Relaxed structures from a DFT study of interstitial H in amorphous In2O3

They can include metastable forms and reference structures, such as a clean host or a free molecule. Learned potentials proposed many of the starting structures, and made any amorphous part.

A periodic cell (1 H, 72 In and 108 O atoms, charge +1), relaxed in r2SCAN:
181
Lattice="13.5936 0 0 0 13.5936 0 0 0 13.5936" pbc="T T T"
O 6.279 3.718 0.071
O 9.847 4.362 0.083
O 0.131 12.289 0.111
In 10.824 8.874 0.174
O 3.376 11.516 0.226
O 3.617 2.925 0.271
In 11.725 12.985 0.304
O 8.318 11.825 0.377
In 7.325 10.094 0.507
O 12.812 4.617 0.74
O 1.197 6.661 0.731
In 5.717 7.275 0.778
O 4.068 8.674 0.789
O 9.739 0.315 0.913
O 12.109 1.478 0.959
In 7.968 4.742 1.086
O 11.903 7.142 1.058
In 4.645 4.448 1.324
O 5.344 0.874 1.379
O 13.516 9.673 1.45
In 2.172 9.94 1.484
O 2.491 0.116 1.599
In 0.498 1.041 1.644
In 10.952 5.348 1.618
In 1.156 4.72 1.728
In 4.384 12.531 1.779
O 6.9 8.592 1.909
In 10.132 2.072 1.977
O 5.96 11.092 1.978
O 1.453 2.788 2.135
O 6.224 5.633 2.119
O 10.33 9.461 2.088
O 8.181 2.862 2.191
O 9.155 6.263 2.212
In 9.257 12.147 2.169
In 3.389 1.88 2.328
In 13.56 7.635 2.292
O 11.371 12.168 2.401
O 3.093 5.168 2.519
O 11.01 3.746 2.942
In 12.107 10.221 2.942
In 6.658 1.641 3.025
In 8.817 8.235 2.996
O 3.335 10.858 2.992
O 5.029 3.078 3.143
O 1.804 8.473 3.113
In 5.062 9.437 3.069
O 7.994 13.505 3.227
O 0.542 5.876 3.428
O 13.579 0.638 3.54
O 8.457 10.719 3.539
O 4.578 7.544 3.676
O 4.954 13.179 3.743
In 2.716 6.676 3.911
In 6.694 11.927 3.896
O 10.514 1.22 4.064
In 6.153 6.165 4.105
O 12.665 8.449 4.066
In 12.004 13.13 4.206
O 2.855 1.901 4.4
O 13.333 11.165 4.431
O 7.382 7.723 4.473
In 11.301 3.008 4.828
O 9.858 8.605 4.872
In 0.958 9.197 4.935
In 3.672 11.913 4.893
O 5.378 10.539 4.966
In 3.996 3.444 5.056
In 8.862 0.324 5.204
In 0.98 1.455 5.195
O 7.146 1.587 5.194
H 8.358 4.513 5.253
In 0.411 5.067 5.34
O 13.276 3.164 5.352
O 7.646 5.116 5.499
In 9.264 10.572 5.541
O 10.465 12.363 5.489
O 2.425 4.8 5.62
O 4.947 5.336 5.603
O 2.099 13.136 5.624
O 7.657 12.165 5.837
O 1.895 7.395 5.856
In 11.516 8.156 6.007
O 2.294 10.498 6.035
O 12.918 0.106 6.069
In 8.377 7.324 6.22
In 0.54 11.876 6.252
O 10.425 3.822 6.483
O 12.774 6.288 6.463
O 13.245 9.212 6.685
O 4.832 12.816 6.72
O 7.858 9.381 6.821
In 6.112 0.941 6.886
O 4.925 2.681 6.851
In 6.292 10.987 6.958
In 6.25 4.508 7.112
In 3.299 6.019 7.146
O 9.362 0.708 7.22
O 10.18 6.922 7.19
O 1.589 1.77 7.253
O 10.608 9.978 7.252
In 3.018 0.229 7.403
In 11.36 13.292 7.416
In 0.535 7.561 7.672
In 11.43 5.246 7.767
O 7.135 6.544 7.819
In 3.11 10.14 7.98
O 13.074 11.821 8.036
In 9.662 2.665 8.109
O 11.65 1.677 8.342
O 3.915 7.702 8.267
O 7.626 3.598 8.392
O 4.564 4.894 8.411
O 5.136 10.022 8.381
In 0.12 2.24 8.603
In 8.976 9.716 8.584
O 2.45 12.146 8.61
O 13.13 4.244 8.713
O 1.699 6.132 8.687
In 12.279 9.963 8.67
O 7.637 11.427 8.658
O 6.8 0.787 8.836
In 5.852 7.882 8.947
O 1.521 9.155 8.868
O 12.455 7.851 8.954
O 3.956 1.012 9.065
In 8.567 13.266 9.098
In 4 3.081 9.19
O 10.127 4.513 9.245
O 10.626 12.634 9.286
In 8.199 5.495 9.421
In 0.585 12.349 9.829
O 7.468 8.959 9.908
O 9.252 1.553 9.966
In 2.518 7.686 9.966
O 13.489 0.716 10.072
O 2.099 3.222 10.084
O 10.477 9.581 10.059
In 7.255 2.337 10.308
In 0.701 4.941 10.304
In 11.346 1.045 10.415
In 3.734 13.091 10.438
O 6.478 6.495 10.486
In 11.295 7.59 10.629
In 6.782 10.876 10.615
O 12.862 10.924 10.681
O 9.419 6.679 10.839
O 5.303 3.182 10.935
In 10.676 11.404 11.146
O 4.909 11.552 11.064
O 8.497 12.061 11.094
O 8.041 4.17 11.152
O 12.072 5.689 11.319
O 2.034 12.179 11.295
O 3.85 8.298 11.385
In 10.194 4.48 11.534
O 1.379 6.68 11.459
O 11.459 2.786 11.573
In 7.809 7.791 11.731
In 6.074 4.978 11.933
O 10.777 13.378 12.023
O 3.613 0.836 12.12
O 7.079 1.08 12.07
In 2.33 2.634 12.165
O 0.806 4.114 12.282
O 12.341 8.373 12.318
O 6.259 9.582 12.387
In 4.094 10.097 12.441
In 13.467 10.301 12.736
In 8.63 13.479 12.714
In 13.214 6.373 12.926
In 5.373 1.824 13.047
In 2.769 7.345 13.047
O 1.798 9.41 13.034
O 0.872 1.408 13.098
In 12.832 2.89 13.074
O 8.894 8.934 13.076
O 11.357 10.892 13.129
In 2.024 13.111 13.138
O 7.209 6.369 13.196
O 4.389 5.935 13.286

A periodic cell (1 H, 72 In and 108 O atoms, charge +1), relaxed in HSE06:
181
Lattice="13.5936 0 0 0 13.5936 0 0 0 13.5936" pbc="T T T"
O 6.288 3.757 0.091
O 9.827 4.379 0.083
O 0.129 12.276 0.084
In 10.833 8.871 0.174
O 3.383 11.552 0.194
O 3.652 2.957 0.296
In 11.734 12.979 0.301
O 8.35 11.824 0.381
In 7.372 10.092 0.506
O 1.198 6.654 0.743
O 12.828 4.597 0.756
In 5.731 7.287 0.799
O 4.094 8.71 0.804
O 9.751 0.328 0.909
O 12.129 1.456 0.957
O 11.917 7.121 1.05
In 7.972 4.747 1.115
O 5.352 0.891 1.385
In 4.644 4.479 1.354
O 13.487 9.683 1.475
In 2.125 9.993 1.482
O 2.49 0.138 1.586
In 10.958 5.333 1.594
In 0.505 1.072 1.663
In 1.145 4.74 1.782
In 4.389 12.554 1.754
O 6.93 8.61 1.902
O 5.966 11.116 1.947
In 10.116 2.061 1.995
O 1.481 2.808 2.091
O 6.226 5.65 2.142
O 10.34 9.412 2.089
O 8.176 2.861 2.202
O 9.174 6.247 2.209
In 9.255 12.183 2.174
In 3.399 1.888 2.327
In 13.546 7.645 2.284
O 11.36 12.162 2.404
O 3.094 5.179 2.591
O 10.994 3.734 2.922
O 3.319 10.893 2.95
In 6.653 1.657 3.039
In 8.833 8.199 2.995
In 5.043 9.487 2.997
In 12.082 10.214 2.956
O 1.778 8.525 3.107
O 5.018 3.079 3.152
O 7.987 13.519 3.223
O 13.578 0.639 3.548
O 0.56 5.901 3.453
O 8.471 10.756 3.53
O 4.611 7.6 3.633
O 4.948 13.169 3.72
In 2.743 6.785 3.843
In 6.694 11.934 3.877
O 10.518 1.226 4.07
In 6.123 6.18 4.127
O 12.661 8.438 4.065
In 11.998 13.131 4.202
O 2.831 1.916 4.376
O 7.431 7.664 4.477
O 13.274 11.161 4.455
In 11.335 3.018 4.8
O 9.871 8.632 4.863
O 5.361 10.558 4.919
In 3.665 11.924 4.864
In 0.926 9.164 4.958
In 3.964 3.444 5.071
In 8.86 0.314 5.197
In 0.978 1.471 5.193
O 7.153 1.557 5.19
H 8.239 4.428 5.167
O 13.301 3.203 5.3
In 0.501 5.1 5.374
O 7.573 5.051 5.468
In 9.259 10.573 5.53
O 10.45 12.367 5.484
O 4.886 5.356 5.592
O 2.105 13.129 5.615
O 1.893 7.288 5.79
O 7.643 12.146 5.823
O 2.378 4.567 5.928
In 11.517 8.125 5.99
O 2.253 10.487 6.005
O 12.89 0.105 6.068
In 8.397 7.337 6.23
In 0.53 11.897 6.233
O 10.469 3.774 6.478
O 12.808 6.253 6.509
O 13.236 9.149 6.689
O 4.821 12.829 6.711
O 4.968 2.668 6.792
O 7.863 9.383 6.823
In 6.113 0.929 6.878
In 6.278 10.974 6.924
In 6.249 4.47 7.086
O 10.21 6.869 7.111
O 9.335 0.696 7.213
In 3.307 5.941 7.199
O 1.528 1.687 7.265
O 10.58 9.97 7.258
In 3.007 0.211 7.409
In 11.328 13.275 7.402
In 0.515 7.541 7.722
In 11.444 5.197 7.75
O 7.172 6.533 7.804
In 3.074 10.186 7.954
O 13.061 11.799 8.011
In 9.636 2.657 8.086
O 5.085 9.957 8.247
O 11.594 1.654 8.326
O 3.957 7.576 8.34
O 7.641 3.602 8.388
O 4.624 4.822 8.416
In 0.024 2.202 8.525
In 8.95 9.758 8.591
O 2.397 12.139 8.574
O 1.694 6.133 8.712
In 12.234 9.973 8.658
O 7.594 11.439 8.659
O 6.806 0.814 8.829
O 13.147 4.201 8.772
O 1.578 9.105 8.842
In 5.886 7.857 8.914
O 12.451 7.895 8.992
O 3.943 1.007 9.063
In 8.55 13.268 9.084
O 10.14 4.503 9.224
In 4.08 3.059 9.265
O 10.598 12.624 9.268
In 8.216 5.483 9.407
In 0.561 12.369 9.806
O 9.251 1.544 9.949
O 7.431 8.982 9.901
O 13.438 0.72 10.027
In 2.558 7.674 9.981
O 10.453 9.607 10.056
O 2.261 3.294 10.213
In 7.295 2.338 10.327
In 0.806 4.894 10.295
In 11.322 1.052 10.416
O 6.499 6.488 10.481
In 3.753 13.139 10.483
In 11.286 7.606 10.647
In 6.785 10.899 10.634
O 12.863 10.938 10.668
O 9.402 6.724 10.767
O 5.385 3.18 10.974
O 4.884 11.536 11.005
O 8.079 4.179 11.147
In 10.678 11.414 11.139
O 8.489 12.076 11.09
O 2.016 12.295 11.26
O 11.989 5.72 11.388
O 3.813 8.334 11.44
In 10.202 4.476 11.542
O 1.407 6.662 11.469
O 11.432 2.766 11.605
In 7.822 7.794 11.707
In 6.127 4.991 11.948
O 10.777 13.371 12.021
O 7.113 1.098 12.102
O 3.652 0.868 12.153
In 2.348 2.667 12.24
O 0.764 4.107 12.265
O 12.341 8.38 12.326
O 6.279 9.646 12.396
In 4.138 10.114 12.469
In 13.447 10.299 12.722
In 8.643 13.472 12.718
In 13.231 6.341 12.919
O 0.885 1.424 13.11
In 5.408 1.853 13.069
In 12.827 2.881 13.077
In 2.765 7.372 13.073
O 8.911 8.922 13.057
O 1.765 9.426 13.077
O 11.353 10.893 13.117
In 2.008 13.129 13.136
O 7.204 6.405 13.193
O 4.382 5.969 13.343

A periodic cell (72 In and 108 O atoms), relaxed in r2SCAN:
180
Lattice="13.5936 0 0 0 13.5936 0 0 0 13.5936" pbc="T T T"
O 9.842 4.426 0
O 3.634 2.83 0.235
In 10.778 8.912 0.196
O 3.45 11.535 0.198
O 0.096 12.402 0.311
O 8.322 11.835 0.44
In 11.63 12.995 0.358
In 7.264 10.141 0.517
O 12.749 4.7 0.675
O 1.149 6.735 0.693
In 5.679 7.255 0.725
O 4.008 8.553 0.735
O 9.625 0.376 0.968
O 12.045 1.491 0.953
In 7.958 4.76 0.968
O 5.638 0.526 1.121
O 11.854 7.213 1.097
In 4.675 4.38 1.239
O 13.501 9.686 1.465
In 2.327 9.855 1.524
O 2.533 0.186 1.6
In 0.433 0.894 1.61
In 1.112 4.756 1.618
In 10.941 5.371 1.569
O 7.01 8.513 1.787
In 4.375 12.474 1.834
O 1.266 2.783 1.869
In 10.165 2.116 1.989
O 6.227 5.616 2.043
O 8.217 2.924 2.096
O 9.14 6.249 2.117
O 10.255 9.523 2.122
O 5.988 10.994 2.158
O 3.069 5.216 2.25
In 13.569 7.666 2.287
In 9.142 12.267 2.263
In 3.161 2.014 2.403
O 11.262 12.219 2.418
In 6.646 1.654 2.603
O 4.998 2.896 2.877
O 11.042 3.793 2.914
In 8.886 8.13 2.941
In 12.094 10.275 2.915
O 3.158 11.025 2.983
O 1.849 8.426 3.131
O 7.897 0.097 3.357
O 0.549 5.88 3.361
In 5.705 9.193 3.434
O 13.489 0.738 3.544
O 8.396 10.957 3.743
In 2.808 6.612 3.789
O 4.699 7.402 3.819
O 4.825 13.22 3.787
In 6.584 12.102 4.009
O 10.496 1.3 4.091
In 6.351 6.043 4.076
O 12.696 8.492 4.061
In 11.943 13.174 4.224
O 2.568 2.303 4.371
O 7.285 7.968 4.354
O 13.099 11.28 4.463
In 11.299 3.12 4.819
O 9.895 8.543 4.835
In 3.558 11.843 4.88
In 0.993 9.123 4.96
O 5.433 10.544 4.995
O 8.17 5.53 5.105
In 8.88 0.456 5.278
In 0.878 1.492 5.258
O 2.656 5.021 5.32
In 0.543 5.134 5.294
O 13.262 3.29 5.393
O 5.601 4.592 5.371
In 4.021 3.258 5.46
In 9.407 10.531 5.525
O 10.346 12.427 5.522
O 7.427 1.989 5.561
O 2.017 13.189 5.58
O 1.852 7.38 5.919
In 11.593 8.094 5.973
O 2.151 10.524 5.991
O 7.213 12.673 6.026
O 12.832 0.149 6.086
In 8.458 7.372 6.127
In 7.444 3.975 6.196
In 0.474 11.912 6.232
O 4.524 1.445 6.354
O 10.379 3.777 6.522
O 12.844 6.276 6.458
O 13.22 9.253 6.686
O 7.917 9.518 6.716
In 6.309 0.788 6.95
In 6.243 10.92 6.992
O 4.388 12.094 6.962
In 3.165 5.872 7.202
O 10.29 6.954 7.195
In 3.056 0.281 7.324
O 9.381 0.666 7.333
O 1.507 1.755 7.301
O 10.583 9.994 7.261
O 3.935 3.995 7.548
In 11.349 13.298 7.49
In 11.468 5.225 7.73
In 0.578 7.651 7.699
O 7.399 6.736 7.824
In 3.186 10.479 7.931
O 13.015 11.85 8.044
In 9.755 2.618 8.214
O 7.732 3.571 8.223
O 5.104 9.643 8.215
O 11.68 1.647 8.441
O 4.146 6.949 8.608
In 8.933 9.713 8.579
In 0.152 2.245 8.734
O 1.603 6.113 8.698
O 1.82 9.13 8.745
In 12.214 10.013 8.667
O 7.571 11.415 8.685
O 2.267 12.287 8.673
O 13.088 4.227 8.763
O 6.804 0.747 8.933
In 5.956 7.824 8.898
O 12.562 7.972 9.03
O 3.956 0.943 9.096
O 10.159 4.521 9.241
In 8.57 13.228 9.195
In 3.844 2.974 9.267
In 8.197 5.459 9.304
O 10.614 12.591 9.359
In 2.632 7.631 9.924
In 0.504 12.366 9.893
O 9.259 1.533 10.049
O 7.491 8.981 9.962
O 1.948 3.164 10.138
O 10.448 9.59 10.051
O 13.456 0.716 10.198
In 7.237 2.339 10.284
In 0.612 4.982 10.363
O 6.558 6.458 10.446
In 3.6 13.038 10.414
In 11.342 1.039 10.518
In 11.31 7.622 10.608
In 6.743 10.865 10.664
O 12.819 10.933 10.748
O 5.272 3.24 10.808
O 9.481 6.641 10.839
O 4.762 11.405 10.787
O 8.03 4.153 11.057
O 8.453 12.043 11.149
In 10.643 11.379 11.204
O 12.144 5.722 11.266
O 1.386 6.715 11.435
O 3.857 8.277 11.411
O 1.952 12.087 11.381
In 10.212 4.511 11.476
O 11.495 2.828 11.588
In 7.881 7.746 11.7
In 6.06 4.974 11.873
O 7.036 1.061 11.999
O 3.559 0.794 12.077
O 10.697 13.368 12.088
In 2.267 2.6 12.218
O 12.293 8.413 12.333
O 0.843 4.153 12.376
O 6.171 9.707 12.422
In 3.992 10.116 12.358
In 13.479 10.343 12.825
In 8.55 13.491 12.757
In 13.177 6.472 12.916
O 0.808 1.347 13.048
In 5.323 1.72 13.004
In 2.772 7.296 13.015
O 8.875 9.001 13.019
In 12.848 2.905 13.12
O 7.203 6.367 13.148
O 1.797 9.461 13.071
O 4.415 5.868 13.179
O 11.369 10.913 13.184
In 2.04 13.094 13.18
O 6.296 3.65 13.565

A periodic cell (72 In and 108 O atoms), relaxed in HSE06:
180
Lattice="13.5936 0 0 0 13.5936 0 0 0 13.5936" pbc="T T T"
O 3.644 2.845 0.198
In 10.782 8.913 0.2
O 3.451 11.549 0.193
O 0.086 12.398 0.289
In 11.635 12.991 0.36
In 7.27 10.138 0.538
O 8.308 11.839 0.466
O 12.764 4.683 0.678
O 1.148 6.727 0.686
In 5.685 7.253 0.727
O 4.007 8.538 0.74
In 7.963 4.769 0.944
O 9.628 0.374 0.967
O 12.051 1.487 0.951
O 5.64 0.497 1.094
O 11.865 7.193 1.096
In 4.679 4.382 1.209
O 13.488 9.677 1.486
In 2.329 9.838 1.534
O 2.531 0.209 1.597
In 0.44 0.932 1.621
In 1.116 4.76 1.625
In 10.946 5.357 1.551
O 7.017 8.507 1.793
In 4.365 12.459 1.835
O 1.299 2.797 1.896
In 10.172 2.1 1.995
O 8.235 2.915 2.036
O 6.229 5.613 2.037
O 9.152 6.224 2.127
O 10.275 9.477 2.134
O 3.078 5.218 2.232
O 5.977 10.975 2.177
In 13.573 7.663 2.282
In 9.131 12.292 2.275
In 3.177 2.015 2.422
O 11.244 12.211 2.413
In 6.669 1.65 2.515
O 5.023 2.871 2.786
O 11.032 3.783 2.903
In 8.902 8.095 2.939
In 12.089 10.269 2.92
O 3.109 11.045 2.969
O 1.857 8.404 3.145
O 7.873 0.113 3.36
O 0.566 5.882 3.36
O 13.487 0.721 3.543
In 5.749 9.176 3.46
In 2.834 6.598 3.769
O 4.716 7.397 3.839
O 8.397 10.995 3.757
O 4.799 13.185 3.782
In 6.568 12.107 4.013
O 10.488 1.299 4.088
In 6.347 6.023 4.073
O 12.715 8.48 4.06
In 11.925 13.171 4.219
O 7.308 7.943 4.348
O 2.594 2.289 4.394
O 13.03 11.29 4.473
In 11.321 3.107 4.799
O 9.898 8.551 4.839
In 3.537 11.825 4.869
In 1.003 9.07 4.981
O 5.433 10.536 4.989
O 8.13 5.529 5.137
In 0.885 1.473 5.25
In 8.87 0.448 5.284
O 13.287 3.283 5.335
O 5.587 4.546 5.339
O 2.654 5.046 5.331
In 0.552 5.128 5.281
In 3.982 3.261 5.535
In 9.404 10.53 5.528
O 10.323 12.433 5.516
O 7.449 1.982 5.608
O 2.004 13.171 5.593
In 11.604 8.056 5.94
O 1.864 7.384 5.972
O 2.114 10.516 5.975
O 7.177 12.684 6.03
O 12.813 0.142 6.078
In 8.468 7.373 6.131
In 7.411 3.964 6.193
In 0.445 11.904 6.208
O 4.52 1.457 6.417
O 10.445 3.746 6.516
O 12.873 6.251 6.464
O 13.194 9.222 6.675
O 7.912 9.538 6.719
O 4.355 12.065 6.94
In 6.313 0.796 6.96
In 6.226 10.918 6.989
O 10.318 6.911 7.129
In 3.138 5.898 7.226
In 3.045 0.258 7.333
O 9.388 0.663 7.332
O 1.484 1.724 7.298
O 10.544 10.01 7.28
In 11.347 13.312 7.493
O 3.889 4.016 7.574
In 11.488 5.199 7.715
In 0.562 7.659 7.725
O 7.438 6.789 7.851
In 3.17 10.469 7.913
O 13.011 11.838 8.032
In 9.752 2.622 8.199
O 7.758 3.607 8.201
O 5.09 9.63 8.188
O 11.671 1.65 8.447
O 4.154 6.943 8.63
In 8.905 9.747 8.593
In 12.175 10.024 8.647
In 0.141 2.233 8.728
O 1.595 6.132 8.717
O 1.839 9.112 8.739
O 7.547 11.434 8.697
O 2.267 12.266 8.684
O 13.106 4.212 8.78
O 6.824 0.782 8.932
In 5.959 7.833 8.902
O 12.549 8.007 9.037
O 3.925 0.929 9.106
O 10.172 4.529 9.224
In 8.568 13.239 9.193
In 3.859 2.956 9.272
In 8.213 5.468 9.294
O 10.607 12.604 9.355
In 2.64 7.635 9.935
In 0.497 12.362 9.886
O 9.263 1.54 10.032
O 7.475 9.005 9.983
O 10.433 9.611 10.054
O 13.436 0.707 10.175
O 1.984 3.169 10.154
In 7.26 2.344 10.31
In 0.636 4.973 10.367
O 6.579 6.468 10.444
In 3.588 13.033 10.429
In 11.332 1.048 10.518
In 11.323 7.644 10.618
In 6.744 10.886 10.688
O 12.819 10.943 10.75
O 5.307 3.261 10.769
O 9.5 6.661 10.817
O 4.767 11.421 10.805
O 8.051 4.168 11.037
O 8.453 12.057 11.15
In 10.663 11.394 11.195
O 12.152 5.742 11.27
O 1.41 6.702 11.442
O 3.825 8.313 11.429
O 1.932 12.132 11.383
In 10.229 4.528 11.455
O 11.479 2.826 11.598
In 7.91 7.741 11.693
In 6.073 4.985 11.857
O 7.057 1.08 12.026
O 3.561 0.798 12.078
O 10.7 13.369 12.092
In 2.266 2.598 12.219
O 12.289 8.412 12.348
O 0.825 4.131 12.353
In 4.011 10.132 12.378
O 6.169 9.76 12.45
In 13.475 10.356 12.837
In 8.551 13.475 12.765
In 13.18 6.468 12.917
In 5.317 1.711 13.001
In 2.776 7.303 13.019
O 8.874 8.978 13.041
O 0.811 1.361 13.069
In 12.842 2.903 13.108
O 7.198 6.382 13.139
O 1.78 9.478 13.106
O 4.427 5.885 13.171
O 11.364 10.91 13.177
In 2.031 13.1 13.191
O 6.3 3.663 13.539
O 9.84 4.487 13.558

A periodic cell (1 H, 72 In and 108 O atoms, charge +1), relaxed in r2SCAN:
181
Lattice="13.5936 0 0 0 13.5936 0 0 0 13.5936" pbc="T T T"
O 6.291 3.689 0.071
O 9.849 4.414 0.05
O 3.638 2.91 0.183
In 10.801 8.888 0.195
O 3.375 11.501 0.214
O 0.089 12.337 0.249
In 11.637 12.961 0.333
O 8.328 11.853 0.436
In 7.326 10.124 0.547
O 12.774 4.677 0.7
O 1.188 6.675 0.716
In 5.72 7.287 0.777
O 4.059 8.637 0.819
O 12.043 1.466 0.93
O 9.636 0.386 0.958
In 7.973 4.778 1.036
O 11.885 7.19 1.086
O 5.395 0.73 1.172
In 4.639 4.446 1.276
O 13.499 9.688 1.458
In 2.204 9.901 1.487
O 2.456 0.082 1.569
In 0.408 0.877 1.592
In 10.952 5.376 1.593
O 1.292 2.752 1.654
In 1.102 4.73 1.728
In 4.362 12.507 1.782
O 6.911 8.597 1.936
In 10.164 2.127 1.976
O 5.984 11.118 2.042
In 3.212 1.937 2.139
O 8.21 2.929 2.141
O 6.217 5.624 2.101
O 10.254 9.483 2.113
O 9.147 6.242 2.209
In 13.569 7.647 2.291
In 9.144 12.315 2.259
O 11.268 12.199 2.411
O 3.066 5.123 2.471
In 6.624 1.689 2.61
O 11.037 3.786 2.925
In 12.066 10.249 2.922
O 4.954 2.926 2.969
In 8.83 8.165 2.994
O 3.352 10.82 2.995
O 1.824 8.46 3.096
In 5.116 9.409 3.123
O 7.851 0.126 3.352
O 0.546 5.873 3.423
O 13.399 0.756 3.509
O 8.424 10.955 3.697
O 4.63 7.492 3.776
O 4.83 13.214 3.756
In 2.752 6.65 3.89
In 6.603 12.05 3.969
O 10.435 1.294 4.101
O 2.498 2.14 4.099
In 6.231 6.093 4.107
O 12.675 8.484 4.052
In 11.898 13.156 4.228
O 13.177 11.246 4.442
O 7.406 7.689 4.484
In 11.338 3.066 4.812
O 9.9 8.59 4.848
In 0.965 9.171 4.931
O 5.405 10.531 4.947
In 3.606 11.889 4.898
In 3.975 3.205 4.96
In 0.861 1.482 5.18
In 8.763 0.551 5.302
O 13.292 3.281 5.346
O 5.261 4.824 5.402
In 0.543 5.146 5.385
H 8.822 4.704 5.544
In 9.397 10.555 5.526
O 10.327 12.447 5.53
O 2.602 4.829 5.57
O 7.967 5.166 5.605
O 2.036 13.204 5.558
O 7.18 1.993 5.709
O 1.796 7.347 5.762
In 11.588 8.128 5.983
O 2.221 10.543 5.993
O 7.267 12.625 5.971
O 12.841 0.14 6.065
In 8.451 7.336 6.226
In 0.496 11.926 6.228
O 4.431 1.842 6.501
O 10.428 3.834 6.479
O 12.831 6.293 6.493
In 6.604 3.836 6.694
O 13.272 9.222 6.694
O 7.924 9.517 6.728
In 6.053 0.59 6.918
In 6.268 10.916 6.946
O 4.59 12.432 6.87
O 1.475 1.82 7.221
O 10.28 6.949 7.178
In 3.011 0.389 7.3
O 9.383 0.715 7.296
In 3.451 5.663 7.282
O 10.62 9.979 7.255
In 11.329 13.301 7.453
In 0.643 7.572 7.657
In 11.469 5.248 7.76
O 7.367 6.766 7.913
O 4.814 4.271 8.021
In 3.139 10.418 7.95
O 13.027 11.835 8.021
In 9.715 2.667 8.15
O 5.091 9.8 8.262
O 11.65 1.676 8.392
O 7.713 3.561 8.413
O 4.108 7.216 8.418
In 0.1 2.252 8.646
O 1.742 6.04 8.645
In 8.961 9.742 8.58
O 2.314 12.273 8.588
O 13.12 4.246 8.739
In 12.276 9.962 8.651
O 7.582 11.425 8.667
O 1.756 9.103 8.763
O 6.765 0.762 8.882
In 5.941 7.885 8.953
O 12.591 7.899 9.004
O 3.939 0.933 9.084
In 8.545 13.262 9.13
O 10.152 4.535 9.243
In 4.017 2.947 9.329
O 10.6 12.614 9.317
In 8.194 5.489 9.374
In 0.518 12.373 9.834
In 2.644 7.62 9.914
O 9.265 1.534 10.01
O 7.497 9.005 9.965
O 10.479 9.573 10.037
O 13.464 0.729 10.114
O 2.097 3.214 10.097
In 7.289 2.337 10.297
In 0.684 4.963 10.316
In 3.636 13.027 10.405
In 11.337 1.057 10.476
O 6.511 6.484 10.509
In 11.331 7.601 10.603
In 6.773 10.89 10.668
O 12.842 10.926 10.701
O 9.468 6.668 10.857
O 4.816 11.446 10.902
O 5.326 3.156 10.995
O 8.049 4.177 11.137
O 8.485 12.045 11.122
In 10.666 11.389 11.15
O 12.128 5.708 11.279
O 1.967 12.078 11.304
O 1.42 6.69 11.419
O 3.871 8.278 11.413
In 10.218 4.512 11.51
O 11.47 2.81 11.601
In 7.863 7.774 11.725
In 6.112 4.979 11.944
O 7.078 1.065 12.031
O 3.553 0.791 12.074
O 10.731 13.365 12.058
In 2.245 2.586 12.176
O 0.796 4.116 12.284
O 12.323 8.384 12.331
O 6.227 9.664 12.441
In 4.064 10.095 12.413
In 8.601 13.481 12.724
In 13.461 10.302 12.762
In 5.335 1.806 12.919
In 13.212 6.406 12.914
O 0.789 1.3 12.982
In 2.772 7.327 13.03
O 1.787 9.407 13.046
In 12.849 2.891 13.116
O 8.875 8.96 13.086
O 11.357 10.889 13.14
In 1.994 13.069 13.112
O 7.227 6.389 13.21
O 4.414 5.931 13.266
